Relaxed structures from a DFT study of the etch step (*Si)GeH2(OH) + HCl(g) → *SiH + GeH2Cl(OH)(g) (HCl breaking the last Ge-Si back bond) on Si(111), with one H on each top Si atom

They can include metastable forms, forms that only their symmetry keeps from distorting, and reference structures, such as a clean host or a free molecule. Many lattices were held, and may come from another functional. Learned potentials proposed many of the starting structures, and made any amorphous part.

A slab (1 Cl, 1 Ge, 21 H, 1 O and 54 Si atoms), relaxed in r2SCAN+rVV10 with the first 27 atoms held:
78
Lattice="11.531 0 0 -5.7655 9.9861 0 0 0 27.5" pbc="T T F"
H 1.922 1.11 6
H 5.765 1.11 6
H 9.609 1.11 6
H 0 4.438 6
H 3.844 4.438 6
H 7.687 4.438 6
H -1.922 7.767 6
H 1.922 7.767 6
H 5.766 7.767 6
Si 1.922 1.11 7.496
Si 5.765 1.11 7.496
Si 9.609 1.11 7.496
Si 0 4.438 7.496
Si 3.844 4.438 7.496
Si 7.687 4.438 7.496
Si -1.922 7.767 7.496
Si 1.922 7.767 7.496
Si 5.766 7.767 7.496
Si 0 0 8.28
Si 3.844 0 8.28
Si 7.687 0 8.28
Si -1.922 3.329 8.28
Si 1.922 3.329 8.28
Si 5.766 3.329 8.28
Si -3.844 6.657 8.28
Si 0 6.657 8.28
Si 3.844 6.657 8.28
Si 0.002 0 10.627
Si 7.688 0.001 10.629
Si 1.922 3.33 10.629
Si 5.766 3.327 10.628
Si 9.609 3.327 10.628
Si -3.841 6.658 10.626
Si 0.005 6.655 10.628
Si 3.843 6.656 10.629
Si -1.921 9.984 10.627
Si 0.001 2.219 11.413
Si 3.843 2.216 11.408
Si 7.688 2.219 11.42
Si -1.918 5.547 11.407
Si 1.925 5.546 11.427
Si 5.769 5.548 11.407
Si -3.843 8.875 11.414
Si 0.002 8.874 11.41
Si 3.846 8.877 11.41
Si -0.001 2.22 13.762
Si 3.841 2.217 13.755
Si 7.685 2.212 13.776
Si -1.909 5.548 13.754
Si 1.925 5.539 13.784
Si 5.76 5.548 13.755
Si -3.84 8.876 13.766
Si -0.002 8.875 13.759
Si 3.847 8.879 13.758
Si 1.92 1.11 14.525
Si 5.756 1.104 14.526
Si 9.614 1.107 14.531
Si -0.002 4.431 14.541
Si 3.854 4.429 14.534
Si 7.692 4.445 14.498
Si -1.918 7.762 14.526
Si 1.926 7.77 14.517
Si 5.767 7.766 14.522
H 1.921 1.11 16.019
H 5.738 1.096 16.019
H 9.617 1.101 16.026
H -0.026 4.425 16.033
H 7.702 4.485 16
H -1.909 7.755 16.021
H 1.93 7.813 16.015
H 5.758 7.764 16.018
Ge 3.844 4.436 16.934
H 7.571 3.209 17.341
H 2.384 6.213 17.293
H 3.704 3.037 17.527
H 5.083 5.145 17.503
O 2.367 5.275 17.512
Cl 7.304 2.423 18.323

A slab (1 Cl, 1 Ge, 21 H, 1 O and 54 Si atoms), relaxed in r2SCAN+rVV10 with the first 27 atoms held:
78
Lattice="11.531 0 0 -5.7655 9.9861 0 0 0 27.5" pbc="T T F"
H 1.922 1.11 6
H 5.765 1.11 6
H 9.609 1.11 6
H 0 4.438 6
H 3.844 4.438 6
H 7.687 4.438 6
H -1.922 7.767 6
H 1.922 7.767 6
H 5.766 7.767 6
Si 1.922 1.11 7.496
Si 5.765 1.11 7.496
Si 9.609 1.11 7.496
Si 0 4.438 7.496
Si 3.844 4.438 7.496
Si 7.687 4.438 7.496
Si -1.922 7.767 7.496
Si 1.922 7.767 7.496
Si 5.766 7.767 7.496
Si 0 0 8.28
Si 3.844 0 8.28
Si 7.687 0 8.28
Si -1.922 3.329 8.28
Si 1.922 3.329 8.28
Si 5.766 3.329 8.28
Si -3.844 6.657 8.28
Si 0 6.657 8.28
Si 3.844 6.657 8.28
Si 0.002 0.001 10.626
Si 3.845 0 10.626
Si 7.688 0.002 10.628
Si -1.922 3.329 10.628
Si 1.922 3.33 10.628
Si 5.767 3.33 10.628
Si -3.844 6.658 10.628
Si 0.001 6.657 10.629
Si 3.844 6.657 10.629
Si 0.001 2.219 11.411
Si 3.845 2.219 11.409
Si 7.688 2.22 11.415
Si -1.922 5.548 11.413
Si 1.924 5.549 11.419
Si 5.767 5.548 11.417
Si -3.841 8.878 11.411
Si 0.002 8.877 11.412
Si 3.846 8.878 11.409
Si 0.001 2.221 13.76
Si 3.844 2.218 13.756
Si 7.688 2.222 13.766
Si -1.922 5.546 13.763
Si 1.922 5.538 13.774
Si 5.764 5.548 13.769
Si -3.839 8.879 13.761
Si -0.003 8.879 13.763
Si 3.853 8.881 13.758
Si 1.923 1.112 14.522
Si 5.765 1.111 14.524
Si 9.612 1.111 14.522
Si -0.005 4.435 14.533
Si 3.847 4.431 14.528
Si 7.688 4.441 14.529
Si -1.92 7.764 14.525
Si 1.927 7.77 14.503
Si 5.772 7.77 14.522
H 1.927 1.117 16.017
H 5.759 1.108 16.02
H 9.615 1.108 16.017
H -0.011 4.427 16.025
H 3.849 4.411 16.018
H 7.687 4.441 16.025
H -1.917 7.765 16.021
H 1.929 7.809 16.007
H 5.772 7.787 16.015
H 1.828 6.356 17.213
O 1.847 5.575 17.783
Cl 4.94 6.084 18.442
Ge 2.927 5.78 19.164
H 2.88 4.459 19.906
H 2.582 7.027 19.971

A slab (1 Cl, 1 Ge, 21 H, 1 O and 54 Si atoms), relaxed in r2SCAN+rVV10 with the first 27 atoms held:
78
Lattice="11.531 0 0 -5.7655 9.9861 0 0 0 27.5" pbc="T T F"
H 1.922 1.11 6
H 5.765 1.11 6
H 9.609 1.11 6
H 0 4.438 6
H 3.844 4.438 6
H 7.687 4.438 6
H -1.922 7.767 6
H 1.922 7.767 6
H 5.766 7.767 6
Si 1.922 1.11 7.496
Si 5.765 1.11 7.496
Si 9.609 1.11 7.496
Si 0 4.438 7.496
Si 3.844 4.438 7.496
Si 7.687 4.438 7.496
Si -1.922 7.767 7.496
Si 1.922 7.767 7.496
Si 5.766 7.767 7.496
Si 0 0 8.28
Si 3.844 0 8.28
Si 7.687 0 8.28
Si -1.922 3.329 8.28
Si 1.922 3.329 8.28
Si 5.766 3.329 8.28
Si -3.844 6.657 8.28
Si 0 6.657 8.28
Si 3.844 6.657 8.28
Si 0.001 0 10.627
Si 3.845 0 10.627
Si 7.689 0.003 10.629
Si 1.922 3.327 10.628
Si 5.77 3.328 10.63
Si 9.607 3.326 10.63
Si -3.842 6.659 10.627
Si -0.001 6.654 10.623
Si 3.844 6.659 10.627
Si 0.001 2.218 11.415
Si 3.846 2.22 11.411
Si 7.688 2.218 11.431
Si -1.922 5.545 11.412
Si 1.922 5.546 11.407
Si 5.767 5.549 11.408
Si -3.842 8.878 11.415
Si 0.003 8.871 11.402
Si 3.844 8.877 11.413
Si 0.002 8.869 13.746
Si -0.004 2.217 13.768
Si 3.85 2.215 13.763
Si 7.69 2.221 13.789
Si -1.925 5.546 13.761
Si 1.918 5.546 13.756
Si 5.772 5.552 13.756
Si -3.839 8.875 13.767
Si 3.845 8.879 13.764
Si 1.925 1.112 14.522
Si 5.768 1.091 14.522
Si 9.612 1.105 14.543
Si -0.003 4.436 14.526
Si 3.847 4.443 14.513
Si 7.686 4.445 14.538
Si -1.915 7.764 14.522
Si 1.924 7.765 14.521
Si 5.766 7.769 14.524
H 5.753 1.03 16.011
H 1.942 1.12 16.023
H 9.631 1.094 16.036
H -0.011 4.439 16.021
H 7.68 4.48 16.03
H -1.907 7.77 16.017
H 1.92 7.755 16.017
H 5.769 7.767 16.019
Ge 3.79 4.481 16.907
H 3.989 2.156 17.287
H 2.367 4.599 17.466
H 4.71 5.517 17.544
O 4.466 2.937 17.59
H 6.067 2.647 17.918
Cl 7.347 2.411 18.173

A slab (1 Cl, 1 Ge, 21 H, 1 O and 54 Si atoms), relaxed in r2SCAN+rVV10 with the first 27 atoms held:
78
Lattice="11.531 0 0 -5.7655 9.9861 0 0 0 27.5" pbc="T T F"
H 1.922 1.11 6
H 5.765 1.11 6
H 9.609 1.11 6
H 0 4.438 6
H 3.844 4.438 6
H 7.687 4.438 6
H -1.922 7.767 6
H 1.922 7.767 6
H 5.766 7.767 6
Si 1.922 1.11 7.496
Si 5.765 1.11 7.496
Si 9.609 1.11 7.496
Si 0 4.438 7.496
Si 3.844 4.438 7.496
Si 7.687 4.438 7.496
Si -1.922 7.767 7.496
Si 1.922 7.767 7.496
Si 5.766 7.767 7.496
Si 0 0 8.28
Si 3.844 0 8.28
Si 7.687 0 8.28
Si -1.922 3.329 8.28
Si 1.922 3.329 8.28
Si 5.766 3.329 8.28
Si -3.844 6.657 8.28
Si 0 6.657 8.28
Si 3.844 6.657 8.28
Si 3.844 0.001 10.625
Si 7.688 0 10.63
Si 11.53 0 10.627
Si -1.922 3.327 10.629
Si 1.922 3.331 10.628
Si 5.767 3.328 10.629
Si -3.842 6.658 10.626
Si 0.001 6.658 10.627
Si 3.841 6.657 10.628
Si 0.002 2.219 11.412
Si 3.844 2.218 11.41
Si 7.689 2.218 11.422
Si -1.92 5.547 11.411
Si 1.921 5.548 11.419
Si 5.767 5.549 11.408
Si -3.843 8.877 11.408
Si -0.001 8.878 11.411
Si 3.844 8.875 11.417
Si 0.002 2.218 13.762
Si 3.846 2.216 13.759
Si 7.69 2.209 13.778
Si -1.914 5.55 13.761
Si 5.758 5.545 13.757
Si 1.923 5.551 13.772
Si -3.837 8.878 13.757
Si 0.003 8.876 13.758
Si 3.836 8.874 13.769
Si 1.924 1.109 14.524
Si 5.762 1.103 14.532
Si 9.619 1.104 14.534
Si 0.002 4.434 14.531
Si 3.841 4.431 14.528
Si 7.689 4.442 14.505
Si -1.918 7.767 14.524
Si 1.916 7.769 14.542
Si 5.769 7.769 14.51
H 1.926 1.105 16.019
H 5.752 1.098 16.026
H 9.633 1.099 16.027
H -0.012 4.431 16.025
H 7.692 4.479 16.007
H -1.926 7.766 16.019
H 1.897 7.787 16.032
H 5.799 7.779 16.01
Ge 3.878 4.494 16.916
H 4.497 6.722 17.181
H 7.679 3.119 17.331
O 3.729 6.202 17.444
H 5.176 3.897 17.48
H 2.665 3.823 17.556
Cl 7.791 2.261 18.28

A slab (1 Cl, 1 Ge, 21 H, 1 O and 54 Si atoms), relaxed in r2SCAN+rVV10 with the first 27 atoms held:
78
Lattice="11.531 0 0 -5.7655 9.9861 0 0 0 27.5" pbc="T T F"
H 1.922 1.11 6
H 5.765 1.11 6
H 9.609 1.11 6
H 0 4.438 6
H 3.844 4.438 6
H 7.687 4.438 6
H -1.922 7.767 6
H 1.922 7.767 6
H 5.766 7.767 6
Si 1.922 1.11 7.496
Si 5.765 1.11 7.496
Si 9.609 1.11 7.496
Si 0 4.438 7.496
Si 3.844 4.438 7.496
Si 7.687 4.438 7.496
Si -1.922 7.767 7.496
Si 1.922 7.767 7.496
Si 5.766 7.767 7.496
Si 0 0 8.28
Si 3.844 0 8.28
Si 7.687 0 8.28
Si -1.922 3.329 8.28
Si 1.922 3.329 8.28
Si 5.766 3.329 8.28
Si -3.844 6.657 8.28
Si 0 6.657 8.28
Si 3.844 6.657 8.28
Si 0.001 0.001 10.626
Si 7.687 0.002 10.629
Si -1.922 3.328 10.628
Si 1.921 3.331 10.629
Si 5.765 3.328 10.628
Si -3.842 6.659 10.626
Si 0.003 6.657 10.628
Si 3.842 6.657 10.628
Si -1.922 9.985 10.626
Si 0.001 2.219 11.413
Si 3.843 2.217 11.409
Si 7.687 2.22 11.42
Si -1.92 5.548 11.408
Si 1.923 5.547 11.425
Si 5.767 5.549 11.406
Si -3.843 8.876 11.413
Si 0 8.876 11.411
Si 3.845 8.878 11.41
Si -0.001 2.22 13.762
Si 3.841 2.219 13.756
Si 7.685 2.213 13.775
Si -1.912 5.549 13.756
Si 1.922 5.541 13.781
Si 5.757 5.551 13.754
Si -3.843 8.877 13.764
Si -0.005 8.878 13.761
Si 3.845 8.881 13.759
Si 1.92 1.11 14.525
Si 5.756 1.107 14.528
Si 9.614 1.109 14.532
Si -0.003 4.432 14.54
Si 3.851 4.432 14.533
Si 7.688 4.446 14.497
Si -1.922 7.764 14.526
Si 1.923 7.772 14.515
Si 5.765 7.768 14.523
H 1.92 1.108 16.02
H 5.741 1.103 16.021
H 9.621 1.104 16.026
H -0.024 4.426 16.032
H 7.694 4.49 15.999
H -1.92 7.76 16.021
H 1.927 7.811 16.014
H 5.758 7.766 16.018
Ge 3.848 4.443 16.933
H 2.389 6.233 17.248
H 7.638 3.232 17.327
H 3.684 3.049 17.53
H 5.111 5.119 17.491
O 2.396 5.31 17.526
Cl 7.451 2.388 18.278

A slab (1 Cl, 1 Ge, 21 H, 1 O and 54 Si atoms), relaxed in r2SCAN+rVV10 with the first 27 atoms held:
78
Lattice="11.531 0 0 -5.7655 9.9861 0 0 0 27.5" pbc="T T F"
H 1.922 1.11 6
H 5.765 1.11 6
H 9.609 1.11 6
H 0 4.438 6
H 3.844 4.438 6
H 7.687 4.438 6
H -1.922 7.767 6
H 1.922 7.767 6
H 5.766 7.767 6
Si 1.922 1.11 7.496
Si 5.765 1.11 7.496
Si 9.609 1.11 7.496
Si 0 4.438 7.496
Si 3.844 4.438 7.496
Si 7.687 4.438 7.496
Si -1.922 7.767 7.496
Si 1.922 7.767 7.496
Si 5.766 7.767 7.496
Si 0 0 8.28
Si 3.844 0 8.28
Si 7.687 0 8.28
Si -1.922 3.329 8.28
Si 1.922 3.329 8.28
Si 5.766 3.329 8.28
Si -3.844 6.657 8.28
Si 0 6.657 8.28
Si 3.844 6.657 8.28
Si 0.001 0.001 10.626
Si 3.844 -0.001 10.626
Si 7.688 0.002 10.629
Si -1.922 3.329 10.628
Si 1.92 3.33 10.628
Si 5.766 3.329 10.628
Si -3.841 6.659 10.625
Si 0.002 6.656 10.629
Si 3.843 6.657 10.628
Si 0 2.219 11.414
Si 3.843 2.218 11.407
Si 7.687 2.22 11.418
Si -1.922 5.548 11.412
Si 1.924 5.547 11.423
Si 5.77 5.551 11.405
Si -3.843 8.877 11.413
Si 0.002 8.875 11.411
Si 3.846 8.877 11.411
Si -0.001 2.222 13.765
Si 3.836 2.225 13.755
Si 7.693 2.225 13.772
Si -1.918 5.546 13.761
Si 1.923 5.538 13.778
Si 5.77 5.551 13.751
Si -3.84 8.88 13.764
Si -0.001 8.87 13.762
Si 3.849 8.88 13.76
Si 1.92 1.113 14.527
Si 5.761 1.11 14.499
Si 9.612 1.109 14.532
Si -0.004 4.435 14.541
Si 3.859 4.439 14.528
Si 7.689 4.447 14.527
Si -1.923 7.764 14.527
Si 1.929 7.767 14.517
Si 5.768 7.767 14.522
H 1.925 1.114 16.022
H 5.726 1.085 16
H 9.613 1.104 16.026
H -0.023 4.428 16.032
H 7.682 4.454 16.021
H -1.916 7.765 16.021
H 1.934 7.79 16.018
H 5.763 7.769 16.018
Ge 3.875 4.461 16.928
H 2.226 6.064 17.283
H 6.616 1.963 17.366
H 3.887 3.052 17.524
O 2.33 5.14 17.534
H 5.05 5.282 17.479
Cl 7.361 2.425 18.306

A slab (1 Ge, 20 H, 1 O and 54 Si atoms), relaxed in r2SCAN+rVV10 with the first 27 atoms held:
76
Lattice="11.531 0 0 -5.7655 9.9861 0 0 0 27.5" pbc="T T F"
H 1.922 1.11 6
H 5.765 1.11 6
H 9.609 1.11 6
H 0 4.438 6
H 3.844 4.438 6
H 7.687 4.438 6
H -1.922 7.767 6
H 1.922 7.767 6
H 5.766 7.767 6
Si 1.922 1.11 7.496
Si 5.765 1.11 7.496
Si 9.609 1.11 7.496
Si 0 4.438 7.496
Si 3.844 4.438 7.496
Si 7.687 4.438 7.496
Si -1.922 7.767 7.496
Si 1.922 7.767 7.496
Si 5.766 7.767 7.496
Si 0 0 8.28
Si 3.844 0 8.28
Si 7.687 0 8.28
Si -1.922 3.329 8.28
Si 1.922 3.329 8.28
Si 5.766 3.329 8.28
Si -3.844 6.657 8.28
Si 0 6.657 8.28
Si 3.844 6.657 8.28
Si 0 0 10.627
Si 7.688 0.002 10.629
Si -1.922 3.328 10.629
Si 1.922 3.328 10.628
Si 5.767 3.33 10.629
Si -3.843 6.656 10.627
Si 0 6.656 10.625
Si 3.846 6.657 10.629
Si -1.922 9.985 10.626
Si 0 2.218 11.415
Si 3.845 2.217 11.41
Si 7.687 2.219 11.42
Si -1.921 5.547 11.411
Si 1.922 5.548 11.408
Si 5.768 5.548 11.419
Si -3.843 8.875 11.412
Si 0.001 8.876 11.408
Si 3.845 8.876 11.414
Si 0 2.218 13.767
Si 3.84 2.221 13.76
Si 7.691 2.224 13.774
Si -1.924 5.545 13.759
Si 1.919 5.546 13.758
Si 5.769 5.545 13.771
Si -3.843 8.873 13.762
Si -0.001 8.87 13.757
Si 3.845 8.875 13.765
Si 1.922 1.106 14.525
Si 5.766 1.104 14.511
Si 9.61 1.106 14.53
Si -0.002 4.438 14.524
Si 3.84 4.441 14.524
Si 7.692 4.441 14.543
Si -1.921 7.763 14.523
Si 1.923 7.765 14.523
Si 5.767 7.766 14.529
H 1.926 1.101 16.021
H 5.761 1.069 16.011
H 9.612 1.104 16.025
H -0.002 4.443 16.02
H 7.714 4.45 16.035
H -1.916 7.765 16.018
H 1.917 7.764 16.018
H 5.77 7.775 16.024
Ge 3.852 4.4 16.911
H 5.42 2.701 17.182
H 2.645 3.634 17.477
O 5.367 3.619 17.472
H 3.931 5.792 17.535

A free molecule (1 Cl, 1 Ge, 3 H and 1 O atoms), relaxed in r2SCAN+rVV10:
6
pbc="F F F"
Ge 0.384 -0.038 0.222
H -0.002 -0.242 1.682
H 1.737 0.59 -0.044
O -0.773 1.005 -0.612
H -1.674 0.673 -0.556
Cl 0.328 -1.988 -0.692
